Relaxed structures from a DFT study of these cases:
- the reaction In* + TMEDA(g) → In(TMEDA)* (TMEDA = tetramethylethylenediamine) at a top In atom (originally bonded to 6 F) on InF3(01-12)
- the reaction In(TMEDA)* + 3 F* → In vacancy + InF3(TMEDA)(g) (TMEDA = tetramethylethylenediamine) at a top In atom (originally bonded to 6 F) on InF3(01-12)
- the reaction In* + 3 F* → In vacancy + InF3(g) at a top In atom (originally bonded to 6 F) on InF3(01-12)
- the reaction In* + 3 F* + TMEDA(g) → In vacancy + InF3(TMEDA)(g) (TMEDA = tetramethylethylenediamine) at a top In atom (originally bonded to 6 F) on InF3(01-12)
- the vacancy left by removing a top In atom (originally bonded to 6 F) and 3 F on InF3(01-12)
- the etch reaction InF3(s) + TMEDA(g) → InF3(TMEDA)(g) (TMEDA = tetramethylethylenediamine) of bulk InF3 (R-3c)
- a top In atom (originally bonded to 6 F) carrying 1 TMEDA (TMEDA = tetramethylethylenediamine) on InF3(01-12)

They can include metastable forms and reference structures, such as a clean host or a free molecule. Learned potentials proposed many of the starting structures, and made any amorphous part.

A slab (C6F72H16In24N2), relaxed in r2SCAN+rVV10 with the first 24 atoms held:
120
Lattice="11.4597 0 0 5.7299 10.2496 0 0 0 30" pbc="T T F"
F 4.925 1.24 6.003
F 10.655 1.24 6.003
F 7.801 6.435 6
F 13.531 6.436 6
F 10.554 8.828 6.565
F 16.284 8.828 6.565
F 7.689 9.105 6.56
F 13.419 9.105 6.56
F 5.389 3.709 6.727
F 11.118 3.709 6.727
F 2.524 3.971 6.723
F 8.254 3.971 6.723
In 0.406 0.037 7.272
In 6.136 0.037 7.272
F 1.966 1.437 7.312
F 7.696 1.437 7.312
In 3.796 2.465 7.317
In 9.526 2.465 7.317
In 6.662 5.218 7.319
In 12.392 5.218 7.319
F 4.825 6.239 7.313
F 10.555 6.239 7.314
In 9 7.645 7.278
In 14.73 7.645 7.277
F 4.695 0.962 8.468
F 10.494 1.025 8.491
F 7.57 6.716 8.468
F 13.287 6.715 8.464
F 9.624 8.386 9.123
F 15.355 8.364 9.122
F 6.789 9.577 9.121
F 12.484 9.552 9.111
F 3.749 3.339 9.207
F 9.431 3.364 9.187
F 12.364 4.28 9.173
F 6.59 4.368 9.226
F 8.729 0.897 10.51
F 11.583 6.766 10.518
F 2.99 0.907 10.647
F 5.964 1.782 10.611
F 14.539 5.888 10.592
F 5.848 6.789 10.59
F 8.775 5.962 10.695
F 11.678 1.773 10.757
In 6.945 0.016 11.064
In 4.124 2.574 11.121
In 9.794 2.576 11.089
In 12.68 5.089 11.071
In 15.493 7.649 11.093
In 9.827 7.695 11.083
In 6.93 10.232 11.098
In 6.942 5.132 11.161
F 10.809 4.323 11.531
F 13.65 8.49 11.489
F 16.571 9.356 11.506
F 8.008 8.536 11.604
F 10.859 9.43 11.577
F 2.348 3.46 11.697
F 8.015 3.452 11.703
F 5.165 4.247 11.743
F 7.223 0.786 12.969
F 9.892 1.833 13.033
F 13.005 5.888 12.966
F 4.321 6.842 13
F 10.16 7.111 13.037
F 1.308 0.448 13.115
F 4.433 1.823 13.052
F 7.158 5.848 13.118
F 12.004 3.426 13.651
F 15.022 9.281 13.707
F 12.327 8.596 14.35
F 9.257 9.495 14.55
F 6.297 3.541 14.63
F 9.2 4.294 14.602
F 3.457 4.114 14.657
In 10.446 2.7 14.842
In 12.999 4.865 14.775
In 13.516 10.243 14.797
In 15.661 7.667 14.889
In 4.642 2.395 15.025
In 10.47 7.811 14.964
F 6.079 8.595 14.994
In 7.384 5.29 15.102
In 7.381 10.186 15.088
F 2.658 1.742 15.198
F 11.367 5.982 15.335
F 8.549 6.998 15.366
F 5.972 0.815 15.457
F 11.328 0.965 15.49
F 8.74 1.669 15.569
F 5.483 6.186 15.575
F 14.12 6.439 15.581
F 11.93 3.581 16.151
F 14.637 9.037 16.166
F 10.763 8.495 16.806
H 4.009 0.109 17.037
F 7.475 4.705 16.994
H 3.546 4.529 17.093
H 2.406 2.424 17.296
N 4.48 2.635 17.314
H 5.314 4.573 17.297
H 6.905 8.111 17.355
H 8.683 8.213 17.389
N 7.687 10.081 17.364
H 6.56 2.641 17.631
C 4.394 4.087 17.612
C 3.261 0.467 17.746
H 5.791 1.045 17.833
H 12.131 1.473 17.798
C 3.242 1.994 17.842
C 7.761 8.648 17.761
H 17.104 10.133 17.858
C 5.685 2.112 18.009
C 0.82 0.439 18.094
H 3.548 0.042 18.715
H 4.268 4.224 18.691
H 3.148 2.303 18.891
H 7.749 8.58 18.853
H 5.584 2.306 19.083
H 1.012 0.378 19.171

A slab (C6F72H16In24N2), relaxed in r2SCAN+rVV10 with the first 24 atoms held:
120
Lattice="11.4597 0 0 5.7299 10.2496 0 0 0 30" pbc="T T F"
F 4.925 1.24 6.003
F 10.655 1.24 6.003
F 7.801 6.435 6
F 13.531 6.436 6
F 10.554 8.828 6.565
F 16.284 8.828 6.565
F 7.689 9.105 6.56
F 13.419 9.105 6.56
F 5.389 3.709 6.727
F 11.118 3.709 6.727
F 2.524 3.971 6.723
F 8.254 3.971 6.723
In 0.406 0.037 7.272
In 6.136 0.037 7.272
F 1.966 1.437 7.312
F 7.696 1.437 7.312
In 3.796 2.465 7.317
In 9.526 2.465 7.317
In 6.662 5.218 7.319
In 12.392 5.218 7.319
F 4.825 6.239 7.313
F 10.555 6.239 7.314
In 9 7.645 7.278
In 14.73 7.645 7.277
F 4.725 0.996 8.477
F 10.472 1.002 8.486
F 7.542 6.74 8.454
F 13.31 6.699 8.475
F 9.631 8.369 9.112
F 15.357 8.374 9.13
F 6.745 9.558 9.131
F 12.495 9.568 9.119
F 9.475 3.342 9.203
F 3.71 3.398 9.168
F 6.612 4.338 9.195
F 12.323 4.339 9.216
F 2.946 0.952 10.461
F 5.853 6.825 10.534
F 8.707 0.894 10.604
F 5.971 1.812 10.613
F 8.781 5.923 10.586
F 11.61 6.786 10.627
F 14.488 5.97 10.744
F 11.653 1.756 10.771
In 4.093 2.577 11.046
In 1.23 -0.001 11.092
In 6.89 0.018 11.091
In 9.791 2.571 11.128
In 6.921 5.144 11.11
In 12.671 5.079 11.147
In 9.795 7.652 11.066
In 15.538 7.713 11.112
F 10.746 9.455 11.441
F 5.07 4.33 11.546
F 13.717 8.573 11.543
F 8.033 3.498 11.649
F 8.003 8.537 11.593
F 16.61 9.417 11.641
F 2.305 3.412 11.706
F 10.86 4.245 11.703
F 4.379 1.768 12.933
F 1.683 0.637 13.027
F 7.055 0.731 13.033
F 7.238 5.985 13.004
F 9.905 6.849 12.985
F 4.502 7.03 13.032
F 9.873 1.945 13.125
F 12.801 5.663 13.144
F 11.919 8.469 13.641
F 6.425 3.572 13.675
F 14.722 9.258 14.119
F 3.681 4.297 14.283
F 6.538 8.558 14.549
In 4.867 2.681 14.74
F 11.903 3.339 14.748
In 10.496 7.504 14.84
In 12.898 9.901 14.817
In 7.231 5.101 14.871
In 4.566 7.85 14.943
F 9.345 9.222 14.865
In 1.854 0.071 14.997
In 13.294 4.949 15.032
In 10.128 2.276 15.144
F 8.919 3.947 15.115
F 11.313 0.609 15.174
F 3.022 1.802 15.314
F 14.234 6.797 15.312
F 5.683 0.96 15.501
F 8.703 6.532 15.512
F 8.404 1.142 15.624
F 11.486 5.915 15.618
F 5.752 6.274 15.651
F 6.092 3.735 16.125
F 11.8 8.653 16.136
F 15.833 8.733 16.719
F 13.698 4.219 16.829
H 12.594 2.35 16.951
H 8.449 8.212 17.114
H 6.675 8.217 17.207
H 11.332 4.392 17.293
N 7.574 10.13 17.272
H 3.942 0.082 17.397
N 10.545 2.434 17.398
H 9.561 4.307 17.422
H 16.965 10.152 17.412
C 7.587 8.679 17.581
H 3.042 1.576 17.706
C 11.93 1.952 17.72
C 10.5 3.873 17.759
C 0.6 0.441 17.874
C 3.051 0.5 17.867
H 9.452 0.681 17.906
H 8.55 2.194 18.01
C 9.516 1.726 18.196
H 12.229 2.452 18.647
H 7.641 8.541 18.665
H 10.583 3.973 18.846
H 0.614 0.169 18.938
H 3.068 0.285 18.942
H 9.762 1.811 19.26

A slab (C6F72H16In24N2), relaxed in r2SCAN+rVV10 with the first 24 atoms held:
120
Lattice="11.4597 0 0 5.7299 10.2496 0 0 0 30" pbc="T T F"
F 4.925 1.24 6.003
F 10.655 1.24 6.003
F 7.801 6.435 6
F 13.531 6.436 6
F 10.554 8.828 6.565
F 16.284 8.828 6.565
F 7.689 9.105 6.56
F 13.419 9.105 6.56
F 5.389 3.709 6.727
F 11.118 3.709 6.727
F 2.524 3.971 6.723
F 8.254 3.971 6.723
In 0.406 0.037 7.272
In 6.136 0.037 7.272
F 1.966 1.437 7.312
F 7.696 1.437 7.312
In 3.796 2.465 7.317
In 9.526 2.465 7.317
In 6.662 5.218 7.319
In 12.392 5.218 7.319
F 4.825 6.239 7.313
F 10.555 6.239 7.314
In 9 7.645 7.278
In 14.73 7.645 7.277
F 4.698 0.965 8.469
F 10.501 1.032 8.493
F 7.572 6.716 8.468
F 13.286 6.716 8.463
F 9.627 8.382 9.124
F 15.357 8.359 9.124
F 12.48 9.543 9.107
F 6.785 9.573 9.119
F 3.747 3.346 9.203
F 9.427 3.37 9.183
F 12.364 4.284 9.176
F 6.585 4.38 9.234
F 8.722 0.899 10.49
F 11.584 6.766 10.529
F 2.985 0.908 10.629
F 5.96 1.782 10.61
F 14.534 5.886 10.597
F 5.847 6.79 10.602
F 8.767 5.961 10.711
F 11.673 1.77 10.768
In 6.942 0.014 11.055
In 4.118 2.573 11.11
In 9.786 2.575 11.08
In 12.677 5.085 11.081
In 15.49 7.648 11.098
In 9.827 7.693 11.086
In 6.93 10.228 11.096
In 6.935 5.133 11.179
F 10.801 4.322 11.525
F 13.646 8.488 11.482
F 16.57 9.356 11.506
F 8.003 8.527 11.595
F 10.854 9.433 11.573
F 2.344 3.454 11.699
F 8.009 3.451 11.702
F 5.161 4.237 11.754
F 7.242 0.79 12.949
F 4.413 1.826 13.045
F 9.874 1.844 13.025
F 13.006 5.877 12.978
F 4.315 6.816 12.997
F 10.139 7.121 13.046
F 1.36 0.426 13.109
F 7.131 5.836 13.151
F 11.984 3.443 13.653
F 15.027 9.257 13.692
F 12.339 8.577 14.294
F 9.15 4.298 14.644
F 9.291 9.53 14.57
F 3.434 4.098 14.717
In 10.421 2.714 14.833
F 6.269 3.568 14.761
In 12.979 4.864 14.797
In 13.52 10.223 14.772
In 15.643 7.639 14.885
F 6.078 8.546 14.944
In 4.614 2.368 15.019
In 10.482 7.829 14.967
In 7.381 10.137 15.087
In 7.36 5.347 15.153
F 2.633 1.711 15.263
F 11.335 5.98 15.336
F 5.973 0.792 15.392
F 11.339 0.969 15.393
F 8.534 7.078 15.38
F 8.745 1.642 15.572
F 5.428 6.166 15.639
F 14.086 6.444 15.59
F 11.894 3.58 16.158
F 14.637 9.028 16.154
F 10.901 8.562 16.767
H 4.234 0.269 17.095
F 7.541 4.911 17.073
N 4.487 2.347 17.297
H 1.859 1.848 17.42
H 6.413 3.249 17.433
H 2.776 3.605 17.373
H 5.481 9.203 17.423
N 7.433 10.022 17.392
H 4.341 4.432 17.467
H 11.269 0.709 17.615
H 6.388 1.469 17.562
H 7.524 7.925 17.586
H 9.108 8.713 17.613
C 3.873 1.052 17.767
C 5.876 2.388 17.833
C 3.781 3.552 17.785
C 2.348 1.015 17.921
C 8.073 8.798 17.937
C 6.028 10.026 17.877
H 4.324 0.833 18.739
H 5.831 2.47 18.924
H 3.724 3.539 18.879
H 2.089 1.073 18.986
H 8.027 8.832 19.032
H 6.03 9.9 18.964

A slab (C6F72H16In24N2), relaxed in r2SCAN+rVV10 with the first 24 atoms held:
120
Lattice="11.4597 0 0 5.7299 10.2496 0 0 0 30" pbc="T T F"
F 4.925 1.24 6.003
F 10.655 1.24 6.003
F 7.801 6.435 6
F 13.531 6.436 6
F 10.554 8.828 6.565
F 16.284 8.828 6.565
F 7.689 9.105 6.56
F 13.419 9.105 6.56
F 5.389 3.709 6.727
F 11.118 3.709 6.727
F 2.524 3.971 6.723
F 8.254 3.971 6.723
In 0.406 0.037 7.272
In 6.136 0.037 7.272
F 1.966 1.437 7.312
F 7.696 1.437 7.312
In 3.796 2.465 7.317
In 9.526 2.465 7.317
In 6.662 5.218 7.319
In 12.392 5.218 7.319
F 4.825 6.239 7.313
F 10.555 6.239 7.314
In 9 7.645 7.278
In 14.73 7.645 7.277
F 4.7 0.956 8.466
F 10.486 1.023 8.493
F 7.554 6.726 8.462
F 13.278 6.723 8.459
F 9.624 8.37 9.133
F 15.35 8.378 9.12
F 6.787 9.59 9.128
F 12.479 9.557 9.122
F 3.723 3.278 9.236
F 9.438 3.377 9.179
F 6.634 4.32 9.188
F 12.353 4.286 9.177
F 8.71 0.9 10.528
F 5.856 6.816 10.526
F 11.589 6.771 10.544
F 8.797 5.946 10.625
F 14.514 5.916 10.586
F 3.012 0.891 10.697
F 5.963 1.771 10.66
F 11.679 1.773 10.747
In 9.794 2.578 11.067
In 6.946 5.145 11.088
In 12.679 5.087 11.075
In 9.817 7.673 11.1
In 15.508 7.651 11.085
In 6.937 10.237 11.107
In 12.664 10.248 11.084
In 4.129 2.567 11.194
F 5.102 4.35 11.545
F 10.813 4.314 11.548
F 13.662 8.483 11.494
F 16.584 9.352 11.541
F 8.002 8.528 11.601
F 10.865 9.383 11.625
F 2.345 3.473 11.73
F 8.034 3.491 11.698
F 7.185 0.721 13.019
F 9.887 1.812 13.001
F 13.009 5.867 12.989
F 7.228 5.995 12.985
F 4.366 6.824 12.99
F 10.136 6.971 13.037
F 1.313 0.514 13.115
F 4.429 1.883 13.136
F 12.012 3.403 13.653
F 14.961 9.228 13.712
F 6.145 3.643 13.857
F 9.059 9.159 14.42
F 12.196 8.568 14.48
F 9.12 4.18 14.663
In 10.453 2.642 14.81
F 3.46 4.082 14.847
In 13.012 4.832 14.784
In 13.473 10.166 14.841
In 7.237 5.117 14.853
In 15.688 7.651 14.878
In 10.35 7.633 14.986
F 6.088 8.594 14.965
In 4.879 2.553 15.136
In 7.417 10.201 15.068
F 2.99 1.537 15.239
F 11.348 5.877 15.384
F 11.362 0.941 15.47
F 14.115 6.447 15.545
F 8.49 6.624 15.523
F 6.047 0.882 15.602
F 8.78 1.579 15.553
F 5.51 6.152 15.567
F 11.942 3.507 16.14
F 14.661 8.994 16.188
F 6.584 3.752 16.264
F 10.548 8.379 16.815
H 3.901 0.079 17.151
H 2.275 2.346 17.186
H 3.291 4.471 17.308
H 6.798 8.07 17.275
H 8.576 8.177 17.366
N 7.57 10.036 17.362
N 4.319 2.631 17.489
H 5.039 4.614 17.541
C 7.639 8.596 17.722
C 3.11 0.436 17.811
H 11.993 1.406 17.811
C 4.152 4.063 17.834
H 16.963 10.066 17.759
C 3.041 1.961 17.854
C 0.667 0.359 18.063
H 5.59 1.037 18.066
H 6.325 2.643 18.109
C 5.419 2.082 18.314
H 3.338 0.043 18.81
H 7.596 8.498 18.812
H 2.786 2.288 18.871
H 3.985 4.163 18.913
H 0.811 0.248 19.144
H 5.156 2.171 19.376
